Relaxed structures from a DFT study of these cases:
- interstitial F in VSi2 (P6222)
- off-center F on V's site in VSi2 (P6222)
- F on Si's site in VSi2 (P6222)

They can include metastable forms and reference structures, such as a clean host or a free molecule. Learned potentials proposed many of the starting structures, and made any amorphous part.

A periodic cell (FSi162V81), relaxed in r2SCAN:
244
Lattice="13.5865 0 0 -6.7932 11.7662 0 0 0 18.989" pbc="T T T"
Si 1.151 0.627 1.013
Si 5.639 0.638 1.049
V 3.405 1.96 1.046
V 7.917 1.96 1.043
Si 1.167 3.275 1.022
Si 5.682 3.282 1.045
Si 10.188 3.289 1.026
Si -1.181 4.577 1.01
Si 3.38 4.564 1.038
Si 7.883 4.565 1.04
V 5.655 5.883 1.047
V 10.176 5.882 1.048
Si -1.114 7.214 1.046
Si 7.948 7.205 1.049
Si -3.423 8.479 1.049
Si 5.636 8.481 1.05
V -5.655 9.797 1.042
Si -3.359 11.12 1.048
Si 10.169 0.642 1.05
V -1.119 1.964 1.063
V 1.126 5.882 1.053
Si 3.426 7.21 1.05
Si 1.104 8.486 1.053
V -1.13 9.805 1.05
V 3.402 9.81 1.052
Si 1.161 11.129 1.05
Si 5.7 11.125 1.053
V 0.028 4.06 3.004
Si 0.035 1.086 3.081
Si 2.26 2.649 3.146
Si 11.218 2.634 3.101
V 9.025 3.928 3.138
Si 2.304 5.217 3.149
V 6.794 0.001 3.16
V 11.331 -0.001 3.166
Si 4.533 1.28 3.155
Si 9.037 1.27 3.152
Si 6.783 2.645 3.154
V 4.532 3.926 3.154
Si -2.269 5.182 3.164
Si 6.787 5.201 3.158
Si -0.001 6.606 3.162
Si 4.536 6.579 3.159
Si 9.052 6.573 3.159
V 6.795 7.842 3.161
V -2.265 7.851 3.162
V 2.269 7.861 3.158
Si -4.521 9.114 3.162
Si 0.004 9.137 3.161
Si 4.527 9.123 3.165
Si 6.803 10.424 3.169
Si -2.259 10.486 3.163
Si 2.269 10.489 3.163
V -4.516 11.747 3.162
F -0.263 2.954 4.621
Si 10.068 4.667 5.23
Si 3.469 0.607 5.269
Si 7.943 0.635 5.274
Si 12.488 0.576 5.313
V 1.233 1.849 5.332
V 5.663 1.959 5.272
V 10.169 1.955 5.263
Si 3.374 3.283 5.262
Si 7.874 3.282 5.268
Si 5.679 4.563 5.272
Si 1.255 4.71 5.29
V -1.147 5.891 5.281
V 3.421 5.896 5.276
V 7.899 5.896 5.276
Si -3.424 7.227 5.279
Si 1.11 7.242 5.282
Si 5.638 7.208 5.277
Si -1.107 8.489 5.272
Si 3.428 8.486 5.279
Si 7.952 8.476 5.281
V -3.386 9.795 5.274
V 1.136 9.81 5.276
V 5.663 9.795 5.285
Si -5.662 11.09 5.292
Si -1.145 11.12 5.276
Si 3.371 11.123 5.278
Si -1.581 3.411 5.592
Si 1.099 0.605 7.414
Si 5.634 0.636 7.383
Si 10.161 0.629 7.393
V 3.383 1.952 7.367
V 7.927 1.964 7.382
Si 1.14 3.279 7.371
Si 5.682 3.282 7.382
Si 10.178 3.276 7.415
Si 3.366 4.562 7.385
Si 7.887 4.564 7.387
V -3.398 5.888 7.399
V 1.146 5.909 7.416
V 5.657 5.881 7.389
Si -1.102 7.231 7.391
Si 3.424 7.209 7.393
Si 7.951 7.203 7.391
Si -3.425 8.482 7.395
Si 1.112 8.495 7.395
Si 5.633 8.475 7.392
V -1.128 9.807 7.39
V 3.393 9.803 7.394
V 7.922 9.788 7.402
Si -3.37 11.114 7.39
Si 1.159 11.13 7.389
Si 5.679 11.099 7.409
V 12.438 1.929 7.451
Si -1.1 4.651 7.482
V 6.791 0.002 9.496
V 11.32 0 9.506
Si 0.009 1.271 9.519
Si 4.526 1.28 9.493
Si 9.053 1.279 9.499
Si 2.261 2.642 9.486
Si 6.79 2.645 9.493
Si 11.317 2.648 9.514
V 0.006 3.916 9.516
V 4.528 3.92 9.493
V 9.051 3.93 9.505
Si -2.281 5.205 9.524
Si 2.268 5.195 9.503
Si 6.789 5.201 9.498
Si -0.001 6.577 9.512
Si 4.528 6.564 9.499
Si 9.053 6.57 9.5
V -2.265 7.845 9.504
V 2.263 7.845 9.504
V 6.793 7.843 9.5
Si -4.527 9.119 9.504
Si -0.001 9.126 9.502
Si 4.527 9.118 9.502
Si -2.263 10.488 9.498
Si 2.264 10.491 9.501
Si 6.795 10.482 9.509
V -4.524 11.758 9.503
Si 3.425 0.639 11.606
Si 7.949 0.638 11.606
Si 12.478 0.638 11.612
V 1.135 1.962 11.611
V 5.66 1.96 11.603
V 10.187 1.96 11.609
Si -1.16 3.284 11.615
Si 3.369 3.281 11.601
Si 7.894 3.281 11.606
Si 1.161 4.562 11.612
Si 5.684 4.559 11.604
Si 10.209 4.558 11.619
V -1.133 5.884 11.612
V 3.397 5.883 11.607
V 7.923 5.882 11.607
Si -3.424 7.205 11.61
Si 1.109 7.207 11.612
Si 5.634 7.205 11.607
Si -1.106 8.484 11.609
Si 3.422 8.484 11.609
Si 7.95 8.482 11.609
V -3.396 9.804 11.607
V 1.132 9.806 11.609
V 5.66 9.804 11.61
Si -5.685 11.127 11.611
Si -1.158 11.127 11.606
Si 3.368 11.126 11.61
Si 1.107 0.638 13.716
Si 5.636 0.639 13.713
Si 10.164 0.637 13.716
V -1.132 1.96 13.716
V 3.397 1.961 13.713
V 7.925 1.96 13.714
Si 1.158 3.284 13.715
Si 5.687 3.282 13.711
Si 10.215 3.28 13.718
Si -1.158 4.562 13.717
Si 3.371 4.559 13.711
Si 7.898 4.56 13.713
V -3.397 5.883 13.717
V 1.133 5.884 13.715
V 5.661 5.882 13.713
Si -1.106 7.207 13.716
Si 3.422 7.205 13.715
Si 7.951 7.205 13.715
Si -3.423 8.483 13.715
Si 1.106 8.484 13.716
Si 5.634 8.482 13.715
V -5.661 9.804 13.715
V -1.132 9.806 13.715
V 3.397 9.805 13.716
Si -3.37 11.127 13.714
Si 1.158 11.128 13.715
Si 5.686 11.127 13.716
V 2.265 0 15.82
V 6.794 0.001 15.821
V 11.323 0 15.824
Si -0.001 1.275 15.821
Si 4.53 1.278 15.82
Si 9.057 1.278 15.822
Si 2.265 2.646 15.818
Si 6.792 2.645 15.819
Si 11.321 2.645 15.822
V 0.001 3.923 15.821
V 4.53 3.922 15.818
V 9.057 3.923 15.82
Si -2.262 5.2 15.819
Si 2.268 5.2 15.819
Si 6.793 5.2 15.82
Si 0.003 6.57 15.821
Si 4.53 6.568 15.821
Si 9.058 6.567 15.822
V -2.264 7.845 15.822
V 2.266 7.846 15.822
V 6.793 7.844 15.821
Si -4.528 9.121 15.822
Si 0.001 9.124 15.823
Si 4.529 9.122 15.823
Si -2.263 10.489 15.822
Si 2.265 10.49 15.823
Si 6.791 10.487 15.819
Si 3.427 0.635 17.926
Si 7.953 0.637 17.929
Si 12.481 0.637 17.933
V 1.133 1.96 17.92
V 5.662 1.96 17.927
V 10.19 1.96 17.929
Si -1.154 3.277 17.925
Si 3.372 3.283 17.924
Si 7.897 3.283 17.925
Si 1.159 4.569 17.924
Si 5.686 4.562 17.926
Si 10.214 4.566 17.921
V -1.131 5.889 17.923
V 3.4 5.887 17.927
V 7.926 5.883 17.927
Si -3.422 7.207 17.929
Si 1.111 7.211 17.928
Si 5.635 7.207 17.929
Si -1.106 8.485 17.93
Si 3.423 8.485 17.932
Si 7.953 8.479 17.928
V -3.395 9.804 17.928
V 1.135 9.805 17.931
V 5.662 9.805 17.931
Si -5.687 11.117 17.919
Si -1.155 11.126 17.929
Si 3.374 11.128 17.932

A periodic cell (FSi162V81), relaxed in r2SCAN:
244
Lattice="13.5865 0 0 -6.7932 11.7662 0 0 0 18.989" pbc="T T T"
Si -3.388 11.135 1.042
Si 5.714 11.139 1.032
Si 5.624 0.638 1.056
Si 10.16 0.635 1.054
V -1.128 1.978 1.067
V 3.394 1.976 1.058
V 7.918 1.955 1.057
Si 1.162 3.297 1.054
Si 5.675 3.277 1.054
Si 10.21 3.287 1.058
Si 7.89 4.541 1.061
Si -1.156 4.573 1.065
Si 3.373 4.57 1.052
V 1.136 5.901 1.067
V 5.655 5.873 1.061
V 10.188 5.871 1.066
Si -1.103 7.209 1.063
Si 3.42 7.208 1.059
Si 7.949 7.151 1.098
Si -3.426 8.466 1.069
Si 1.107 8.49 1.058
Si 5.63 8.469 1.056
V 7.909 9.702 1.101
V -1.135 9.806 1.058
V 3.4 9.809 1.054
Si 1.155 11.126 1.055
Si 1.063 0.753 1.346
V 6.79 -0.001 3.164
V 11.324 0.005 3.165
Si 4.519 1.275 3.17
Si 9.056 1.277 3.167
Si 6.788 2.642 3.166
Si 2.258 2.651 3.188
Si 11.303 2.659 3.172
V -0.002 3.93 3.179
V 4.524 3.922 3.168
V 9.056 3.921 3.17
Si -2.263 5.202 3.174
Si 2.264 5.204 3.169
Si 6.791 5.196 3.17
Si -0.001 6.568 3.173
Si 4.529 6.571 3.167
Si 9.066 6.555 3.188
V -2.262 7.84 3.175
V 2.264 7.845 3.167
V 6.797 7.852 3.171
Si -4.52 9.108 3.185
Si -0.002 9.123 3.167
Si 4.527 9.127 3.167
Si -2.267 10.489 3.161
Si 2.264 10.489 3.163
Si 6.791 10.492 3.178
V -4.525 11.754 3.209
Si -0.071 1.331 3.293
Si 3.43 0.644 5.293
Si 7.947 0.639 5.275
Si 12.453 0.621 5.319
V 1.136 1.967 5.31
V 5.66 1.962 5.276
V 10.185 1.961 5.281
Si -1.163 3.286 5.289
Si 3.376 3.286 5.284
Si 7.897 3.281 5.277
Si 1.161 4.563 5.283
Si 5.686 4.561 5.278
Si 10.212 4.562 5.282
V -1.132 5.883 5.281
V 3.399 5.884 5.277
V 7.924 5.88 5.283
Si -3.421 7.206 5.286
Si 1.108 7.206 5.278
Si 5.636 7.202 5.281
Si -1.104 8.483 5.278
Si 3.423 8.484 5.275
Si 7.949 8.482 5.283
V -3.396 9.806 5.281
V 1.132 9.806 5.275
V 5.657 9.803 5.281
Si -5.694 11.126 5.292
Si -1.159 11.126 5.274
Si 3.362 11.125 5.274
Si 1.105 0.635 7.396
Si 5.635 0.638 7.384
Si 10.161 0.637 7.387
V -1.134 1.962 7.395
V 3.396 1.962 7.391
V 7.925 1.96 7.385
Si 1.159 3.289 7.395
Si 5.687 3.283 7.386
Si 10.215 3.283 7.388
Si -1.158 4.564 7.391
Si 3.372 4.564 7.388
Si 7.899 4.559 7.386
V -3.397 5.883 7.39
V 1.133 5.887 7.388
V 5.661 5.883 7.386
Si -1.105 7.207 7.387
Si 3.422 7.207 7.385
Si 7.952 7.204 7.388
Si -3.422 8.483 7.389
Si 1.107 8.484 7.385
Si 5.634 8.479 7.387
V -1.133 9.806 7.385
V 3.395 9.804 7.386
V 7.925 9.803 7.391
Si -3.372 11.126 7.39
Si 1.157 11.127 7.383
Si 5.686 11.116 7.402
V 2.265 0 9.496
V 6.794 0 9.491
V 11.32 0.001 9.494
Si 0.002 1.28 9.494
Si 4.531 1.277 9.493
Si 9.057 1.279 9.493
Si 2.266 2.646 9.496
Si 6.794 2.645 9.493
Si 11.321 2.647 9.497
V 0 3.924 9.496
V 4.53 3.923 9.493
V 9.058 3.923 9.495
Si -2.265 5.201 9.497
Si 2.265 5.201 9.494
Si 6.794 5.2 9.494
Si 0 6.568 9.495
Si 4.529 6.567 9.493
Si 9.057 6.566 9.494
V -2.264 7.844 9.494
V 2.264 7.845 9.493
V 6.793 7.844 9.494
Si -4.528 9.12 9.495
Si 0 9.122 9.493
Si 4.527 9.121 9.492
Si -2.263 10.488 9.493
Si 2.263 10.489 9.492
Si 6.796 10.488 9.499
Si 3.424 0.638 11.597
Si 7.951 0.639 11.598
Si 12.48 0.65 11.59
V 1.134 1.964 11.599
V 5.662 1.962 11.598
V 10.189 1.963 11.6
Si -1.158 3.287 11.605
Si 3.372 3.287 11.598
Si 7.9 3.285 11.601
Si 1.16 4.564 11.602
Si 5.688 4.562 11.6
Si 10.216 4.561 11.604
V -1.131 5.882 11.603
V 3.398 5.885 11.6
V 7.926 5.883 11.602
Si -3.421 7.202 11.6
Si 1.107 7.206 11.602
Si 5.635 7.205 11.6
Si -1.104 8.48 11.601
Si 3.423 8.484 11.6
Si 7.951 8.481 11.601
V -3.395 9.804 11.598
V 1.132 9.805 11.599
V 5.659 9.803 11.595
Si -5.686 11.128 11.601
Si -1.157 11.125 11.597
Si 3.369 11.128 11.599
Si 1.099 0.643 13.702
Si 5.643 0.636 13.699
Si 10.155 0.644 13.705
V -1.132 1.961 13.713
V 3.4 1.962 13.696
V 7.926 1.961 13.707
Si 1.155 3.286 13.707
Si 5.69 3.285 13.705
Si 10.217 3.285 13.711
Si -1.152 4.563 13.714
Si 3.372 4.564 13.706
Si 7.902 4.561 13.71
V -3.391 5.882 13.713
V 1.135 5.887 13.71
V 5.664 5.884 13.708
Si -1.101 7.204 13.713
Si 3.424 7.207 13.708
Si 7.955 7.204 13.711
Si -3.408 8.479 13.696
Si 1.109 8.484 13.71
Si 5.636 8.482 13.706
V -1.125 9.803 13.705
V 3.398 9.807 13.708
V 7.923 9.803 13.703
Si -3.365 11.125 13.7
Si 1.158 11.127 13.704
Si 5.667 11.138 13.669
Si 6.732 10.507 15.747
V 6.798 0 15.815
Si 0 1.268 15.827
Si 4.55 1.286 15.794
Si 9.05 1.277 15.815
Si 6.795 2.647 15.815
Si 11.318 2.645 15.821
Si 2.294 2.663 15.785
V 0.009 3.91 15.837
V 4.535 3.931 15.812
V 9.058 3.92 15.819
Si -2.261 5.196 15.825
Si 2.273 5.213 15.815
Si 6.792 5.197 15.819
Si 0.005 6.569 15.826
Si 4.531 6.564 15.816
Si 9.059 6.552 15.823
V -2.266 7.842 15.821
V 2.266 7.846 15.82
V 6.794 7.841 15.817
Si -4.519 9.089 15.791
Si 0.001 9.12 15.817
Si 4.52 9.111 15.819
Si -2.255 10.491 15.81
Si 2.257 10.486 15.813
V -4.502 11.755 15.768
V 4.512 11.755 15.804
Si -5.582 10.611 17.685
V 1.113 2.147 17.819
Si 7.944 0.64 17.931
Si 3.509 0.652 17.894
Si 12.287 0.706 17.921
V 5.673 1.956 17.925
V 10.158 1.974 17.931
Si -1.179 3.315 17.941
Si 3.362 3.301 17.921
Si 7.898 3.273 17.931
Si 1.161 4.621 17.941
Si 5.687 4.554 17.931
Si 10.206 4.56 17.935
V 7.935 5.848 17.934
V -1.133 5.888 17.936
V 3.4 5.896 17.932
Si -3.388 7.174 17.937
Si 1.109 7.219 17.935
Si 5.619 7.188 17.93
Si -1.098 8.478 17.934
Si 3.421 8.482 17.937
V -3.366 9.776 17.932
V 1.128 9.806 17.931
V 5.666 9.788 17.928
Si -1.14 11.119 17.931
Si 3.342 11.116 17.928
Si 7.962 8.294 17.977
F 1.09 0.34 18.564

A periodic cell (FSi162V80), relaxed in r2SCAN:
243
Lattice="13.5865 0 0 -6.7932 11.7662 0 0 0 18.989" pbc="T T T"
Si 10.126 0.569 1.034
Si 1.083 0.663 1.037
V 7.925 1.945 1.048
Si 10.028 3.32 0.998
V 3.388 9.796 1.049
Si -3.391 11.138 1.049
Si 5.625 0.638 1.052
V 3.394 1.964 1.06
F 11.683 2.741 1.132
Si 1.138 3.29 1.066
Si 5.68 3.28 1.056
Si 3.364 4.555 1.057
Si 7.852 4.584 1.059
Si -1.008 4.758 1.116
V -3.383 5.881 1.055
V 1.188 5.926 1.056
V 5.662 5.886 1.055
Si 3.43 7.214 1.057
Si 7.953 7.21 1.058
Si -1.094 7.255 1.054
Si -3.424 8.489 1.054
Si 1.116 8.494 1.054
Si 5.64 8.504 1.062
V -5.672 9.824 1.055
V -1.136 9.81 1.053
Si 1.149 11.123 1.051
Si 5.664 11.16 1.074
Si -0.062 1.368 3.125
V 2.248 0.022 3.155
V 6.785 -0.001 3.165
Si 4.529 1.285 3.165
Si 9.092 1.286 3.16
Si 6.802 2.638 3.163
Si 2.253 2.653 3.165
V 0.031 3.944 3.221
V 4.541 3.924 3.167
V 9.081 3.899 3.154
Si -2.262 5.13 3.151
Si 2.276 5.205 3.17
Si 6.795 5.2 3.177
Si 0 6.569 3.171
Si 4.535 6.57 3.167
Si 9.064 6.562 3.164
V -2.267 7.844 3.164
V 2.264 7.849 3.167
V 6.796 7.844 3.168
Si -4.532 9.123 3.164
Si -0.003 9.127 3.164
Si 4.529 9.128 3.167
Si -2.273 10.496 3.16
Si 2.262 10.493 3.168
Si 6.783 10.505 3.168
V 4.514 11.759 3.194
Si 11.361 2.564 3.31
Si 3.416 0.642 5.273
Si 7.947 0.637 5.273
Si 12.489 0.645 5.287
V 1.136 1.961 5.286
V 5.662 1.96 5.275
V 10.178 1.951 5.337
Si -1.138 3.287 5.333
Si 3.378 3.283 5.274
Si 7.906 3.28 5.278
Si 1.175 4.565 5.287
Si 5.692 4.559 5.28
Si 10.213 4.551 5.282
V -1.136 5.877 5.273
V 3.405 5.887 5.281
V 7.931 5.883 5.277
Si -3.422 7.203 5.272
Si 1.109 7.207 5.28
Si 5.639 7.208 5.276
Si -1.109 8.482 5.272
Si 3.422 8.484 5.279
Si 7.953 8.485 5.274
V -3.4 9.809 5.272
V 1.127 9.803 5.276
V 5.661 9.81 5.28
Si -5.69 11.136 5.274
Si -1.163 11.127 5.274
Si 3.367 11.131 5.291
Si 1.106 0.637 7.39
Si 5.633 0.637 7.384
Si 10.161 0.63 7.405
V 3.397 1.961 7.388
V 7.925 1.96 7.391
V 12.453 1.958 7.412
Si 1.162 3.283 7.392
Si 5.689 3.281 7.387
Si 10.218 3.292 7.403
Si -1.157 4.572 7.402
Si 3.374 4.56 7.386
Si 7.901 4.561 7.387
V -3.395 5.886 7.387
V 1.134 5.885 7.389
V 5.663 5.884 7.385
Si -1.108 7.207 7.383
Si 3.424 7.206 7.387
Si 7.952 7.206 7.385
Si -3.423 8.484 7.383
Si 1.106 8.484 7.386
Si 5.637 8.483 7.388
V -5.661 9.805 7.384
V -1.134 9.804 7.383
V 3.397 9.801 7.39
Si -3.372 11.129 7.383
Si 1.154 11.127 7.384
Si 5.686 11.127 7.39
V 2.266 -0.001 9.496
V 6.792 0 9.494
Si 0.004 1.275 9.5
Si 4.529 1.277 9.494
Si 9.055 1.279 9.499
Si 2.268 2.645 9.496
Si 6.792 2.645 9.496
Si 11.32 2.646 9.503
V 0.001 3.923 9.498
V 4.53 3.923 9.495
V 9.056 3.923 9.499
Si -2.267 5.203 9.5
Si 2.267 5.2 9.494
Si 6.794 5.2 9.495
Si 0 6.569 9.494
Si 4.53 6.566 9.496
Si 9.057 6.568 9.495
V -2.265 7.845 9.495
V 2.264 7.844 9.494
V 6.794 7.843 9.496
Si -4.529 9.121 9.494
Si -0.002 9.122 9.494
Si 4.53 9.12 9.496
Si -2.266 10.488 9.493
Si 2.262 10.488 9.495
Si 6.795 10.486 9.496
V 4.53 11.765 9.499
Si 3.424 0.638 11.603
Si 7.949 0.637 11.603
Si 12.481 0.635 11.602
V 1.134 1.96 11.603
V 5.661 1.961 11.604
V 10.189 1.96 11.604
Si -1.157 3.286 11.601
Si 3.373 3.284 11.604
Si 7.897 3.285 11.605
Si 1.16 4.563 11.602
Si 5.687 4.562 11.604
Si 10.214 4.563 11.604
V -1.131 5.885 11.602
V 3.398 5.883 11.604
V 7.925 5.884 11.605
Si -3.423 7.206 11.605
Si 1.107 7.206 11.602
Si 5.636 7.206 11.606
Si -1.107 8.482 11.604
Si 3.423 8.481 11.603
Si 7.952 8.483 11.605
V -3.396 9.804 11.603
V 1.131 9.803 11.602
V 5.661 9.804 11.603
Si -5.685 11.126 11.605
Si -1.159 11.126 11.602
Si 3.369 11.124 11.603
Si 1.105 0.64 13.713
Si 5.631 0.638 13.71
Si 10.165 0.635 13.706
V -1.129 1.96 13.695
V 3.398 1.96 13.71
V 7.922 1.961 13.708
Si 1.164 3.284 13.702
Si 5.687 3.284 13.712
Si 10.213 3.284 13.706
Si -1.161 4.562 13.703
Si 3.373 4.562 13.713
Si 7.901 4.564 13.715
V -3.397 5.884 13.714
V 1.135 5.884 13.708
V 5.664 5.883 13.715
Si -1.106 7.204 13.714
Si 3.426 7.206 13.713
Si 7.952 7.206 13.716
Si -3.423 8.482 13.715
Si 1.106 8.479 13.71
Si 5.636 8.484 13.715
V -5.66 9.805 13.716
V -1.135 9.804 13.713
V 3.397 9.803 13.709
Si -3.374 11.126 13.712
Si 1.156 11.124 13.709
Si 5.689 11.126 13.709
V 2.26 0.002 15.821
Si -0.009 1.271 15.822
Si 4.527 1.276 15.82
Si 9.043 1.261 15.802
Si 2.263 2.65 15.813
Si 6.788 2.64 15.816
Si 11.326 2.638 15.789
V 0.014 3.93 15.785
V 4.534 3.924 15.823
V 9.065 3.916 15.826
Si -2.254 5.194 15.819
Si 2.272 5.205 15.823
Si 6.796 5.2 15.827
Si 0.001 6.556 15.822
Si 4.534 6.57 15.824
Si 9.061 6.566 15.827
V -2.266 7.838 15.824
V 2.264 7.843 15.82
V 6.793 7.848 15.826
Si -4.531 9.122 15.825
Si -0.003 9.116 15.815
Si 4.53 9.128 15.823
Si -2.27 10.486 15.823
Si 2.257 10.477 15.815
Si 6.786 10.497 15.825
V -0.011 11.756 15.814
V 4.528 11.764 15.809
V 10.134 1.937 17.844
Si 3.415 0.645 17.933
Si 7.94 0.63 17.922
V 1.139 1.976 17.916
V 5.656 1.963 17.933
Si -1.077 3.231 17.851
Si 3.374 3.284 17.932
Si 7.891 3.284 17.922
Si 10.257 4.534 17.935
Si 1.167 4.557 17.941
Si 5.686 4.564 17.936
V 3.407 5.889 17.933
V 7.928 5.887 17.933
Si -3.422 7.202 17.936
Si 1.11 7.21 17.93
Si 5.637 7.217 17.938
Si -1.108 8.485 17.923
Si 3.419 8.483 17.93
Si 7.952 8.488 17.935
V -3.399 9.805 17.932
V 1.12 9.797 17.925
V 5.65 9.828 17.944
Si -5.701 11.145 17.931
Si -1.167 11.129 17.93
Si 3.369 11.123 17.914
Si 12.417 0.74 17.974
V -1.124 5.852 17.953

A periodic cell (FSi162V80), relaxed in r2SCAN:
243
Lattice="13.5865 0 0 -6.7932 11.7662 0 0 0 18.989" pbc="T T T"
Si 1.29 0.642 0.994
Si 1.171 3.3 1.037
Si 10.237 3.254 1.036
Si 7.921 4.553 1.049
V 1.136 5.883 1.05
Si 5.645 0.642 1.056
Si 10.143 0.636 1.073
F -0.571 0.988 1.055
V 3.431 1.984 1.052
V 7.924 1.958 1.06
Si 5.699 3.285 1.052
Si -1.143 4.527 1.074
Si 3.368 4.56 1.052
V -3.386 5.864 1.055
V 5.665 5.882 1.054
Si -1.11 7.183 1.061
Si 3.415 7.198 1.054
Si 7.954 7.203 1.053
Si 5.626 8.439 1.054
Si -3.421 8.48 1.057
Si 1.099 8.474 1.057
V -5.665 9.813 1.055
V -1.133 9.801 1.056
V 3.36 9.786 1.058
Si 5.592 10.97 1.116
Si -3.328 11.114 1.056
Si 1.16 11.129 1.058
V 2.234 0.027 3.143
Si 11.384 2.543 3.123
Si 4.526 1.281 3.165
Si 9.061 1.271 3.175
Si 2.251 2.648 3.16
Si 6.793 2.639 3.166
V 0.017 3.921 3.187
V 4.539 3.926 3.164
V 9.074 3.9 3.154
Si -2.255 5.18 3.168
Si 2.267 5.2 3.168
Si 6.803 5.194 3.16
Si 0 6.558 3.166
Si 4.532 6.564 3.163
Si 9.062 6.565 3.164
V -2.267 7.843 3.167
V 2.264 7.84 3.166
V 6.796 7.846 3.165
Si -4.533 9.125 3.163
Si -0.006 9.117 3.168
Si 4.525 9.118 3.175
Si -2.267 10.489 3.174
Si 2.252 10.483 3.172
Si 6.789 10.542 3.16
V 4.488 11.735 3.24
V -0.013 11.762 3.17
Si -0.015 1.367 3.302
Si 3.414 0.643 5.276
Si 7.941 0.638 5.279
Si 12.465 0.638 5.327
V 1.148 1.972 5.332
V 5.66 1.962 5.276
V 10.187 1.961 5.288
Si -1.167 3.278 5.282
Si 3.379 3.287 5.275
Si 7.906 3.281 5.274
Si 1.162 4.558 5.289
Si 5.692 4.563 5.274
Si 10.219 4.551 5.274
V -1.133 5.878 5.279
V 3.402 5.886 5.276
V 7.929 5.88 5.273
Si -3.423 7.203 5.274
Si 1.105 7.205 5.278
Si 5.637 7.207 5.272
Si -1.111 8.48 5.276
Si 3.418 8.48 5.282
Si 7.952 8.485 5.272
V -3.403 9.806 5.275
V 1.12 9.801 5.283
V 5.663 9.812 5.275
Si -5.685 11.139 5.28
Si -1.165 11.129 5.281
Si 3.351 11.123 5.291
Si 1.105 0.632 7.401
Si 5.632 0.641 7.387
Si 10.161 0.64 7.392
V -1.131 1.965 7.409
V 3.399 1.963 7.391
V 7.925 1.961 7.389
Si 1.162 3.291 7.403
Si 5.69 3.285 7.385
Si 10.216 3.285 7.39
Si -1.157 4.56 7.388
Si 3.374 4.562 7.385
Si 7.902 4.56 7.383
V -3.396 5.884 7.383
V 1.132 5.886 7.39
V 5.663 5.885 7.384
Si -1.109 7.204 7.387
Si 3.423 7.205 7.387
Si 7.952 7.205 7.383
Si -3.424 8.483 7.384
Si 1.104 8.481 7.388
Si 5.638 8.481 7.384
V -1.134 9.804 7.385
V 3.395 9.803 7.39
V 7.925 9.803 7.386
Si -3.372 11.128 7.386
Si 1.154 11.128 7.388
Si 5.686 11.119 7.399
V 2.267 -0.001 9.498
V 6.791 0 9.495
V 11.321 -0.001 9.497
Si 0.003 1.277 9.501
Si 4.53 1.277 9.496
Si 9.054 1.277 9.496
Si 2.268 2.644 9.499
Si 6.792 2.645 9.495
Si 11.318 2.648 9.499
V -0.001 3.924 9.498
V 4.53 3.923 9.495
V 9.056 3.923 9.496
Si -2.265 5.202 9.495
Si 2.267 5.201 9.495
Si 6.795 5.2 9.493
Si -0.001 6.568 9.496
Si 4.531 6.566 9.495
Si 9.058 6.567 9.494
V -2.265 7.845 9.496
V 2.264 7.844 9.495
V 6.794 7.843 9.495
Si -4.528 9.12 9.494
Si -0.002 9.122 9.496
Si 4.529 9.119 9.494
Si -2.266 10.488 9.495
Si 2.261 10.488 9.495
Si 6.796 10.485 9.498
Si 3.425 0.637 11.604
Si 7.949 0.637 11.604
Si 12.48 0.636 11.598
V 1.134 1.962 11.602
V 5.661 1.961 11.604
V 10.189 1.962 11.601
Si -1.159 3.288 11.6
Si 3.373 3.286 11.604
Si 7.898 3.285 11.603
Si 1.16 4.564 11.603
Si 5.688 4.563 11.603
Si 10.214 4.563 11.604
V -1.132 5.885 11.603
V 3.398 5.885 11.603
V 7.925 5.884 11.603
Si -3.423 7.206 11.605
Si 1.106 7.207 11.604
Si 5.636 7.206 11.604
Si -1.107 8.482 11.606
Si 3.422 8.482 11.602
Si 7.952 8.482 11.605
V -3.396 9.804 11.604
V 1.131 9.804 11.604
V 5.66 9.803 11.601
Si -5.685 11.124 11.601
Si -1.159 11.126 11.604
Si 3.37 11.124 11.6
Si 1.114 0.636 13.7
Si 5.635 0.638 13.712
Si 10.155 0.639 13.696
V 3.4 1.961 13.709
V 7.923 1.963 13.709
V 12.451 1.962 13.69
Si 1.159 3.286 13.707
Si 5.69 3.284 13.711
Si 10.216 3.282 13.711
Si -1.16 4.562 13.709
Si 3.372 4.564 13.711
Si 7.902 4.562 13.712
V -3.397 5.883 13.716
V 1.132 5.884 13.71
V 5.663 5.885 13.714
Si -1.107 7.203 13.715
Si 3.422 7.209 13.711
Si 7.952 7.206 13.715
Si -3.422 8.482 13.716
Si 1.103 8.482 13.714
Si 5.635 8.484 13.713
V -5.659 9.805 13.713
V -1.135 9.805 13.715
V 3.394 9.804 13.708
Si -3.371 11.124 13.715
Si 1.155 11.125 13.714
Si 5.694 11.125 13.698
V 2.257 0.002 15.824
Si 0.009 1.29 15.772
Si 4.533 1.28 15.817
Si 9.058 1.272 15.81
Si 6.795 2.645 15.821
Si 11.331 2.65 15.817
Si 2.278 2.66 15.808
V 0.001 3.925 15.811
V 4.539 3.93 15.816
V 9.062 3.92 15.82
Si -2.258 5.192 15.825
Si 2.27 5.209 15.82
Si 6.798 5.202 15.823
Si -0.001 6.56 15.825
Si 4.531 6.573 15.818
Si 9.06 6.566 15.825
V -2.264 7.839 15.826
V 2.265 7.846 15.823
V 6.795 7.85 15.824
Si -4.531 9.123 15.827
Si -0.005 9.118 15.825
Si 4.529 9.131 15.823
Si -2.267 10.488 15.827
Si 2.257 10.483 15.824
Si 6.782 10.493 15.819
V -0.005 11.763 15.823
V 4.512 11.758 15.767
Si 12.41 0.696 17.797
Si 3.427 0.64 17.924
Si 7.95 0.636 17.931
V 10.182 1.946 17.912
V 1.18 1.981 17.859
V 5.665 1.959 17.933
Si 3.382 3.291 17.926
Si 7.907 3.279 17.933
Si 10.228 4.543 17.931
Si 1.162 4.555 17.924
Si 5.694 4.563 17.931
V -1.121 5.858 17.944
V 3.407 5.893 17.928
V 7.928 5.885 17.932
Si -3.423 7.201 17.935
Si 1.111 7.203 17.933
Si 5.637 7.208 17.925
Si -1.107 8.472 17.939
Si 3.42 8.487 17.934
Si 7.95 8.489 17.936
V -3.4 9.803 17.934
V 1.124 9.798 17.934
Si -1.157 11.124 17.936
Si 3.375 11.141 17.939
Si -5.731 11.158 17.939
Si -1.101 3.178 17.976
V 5.652 9.845 17.956
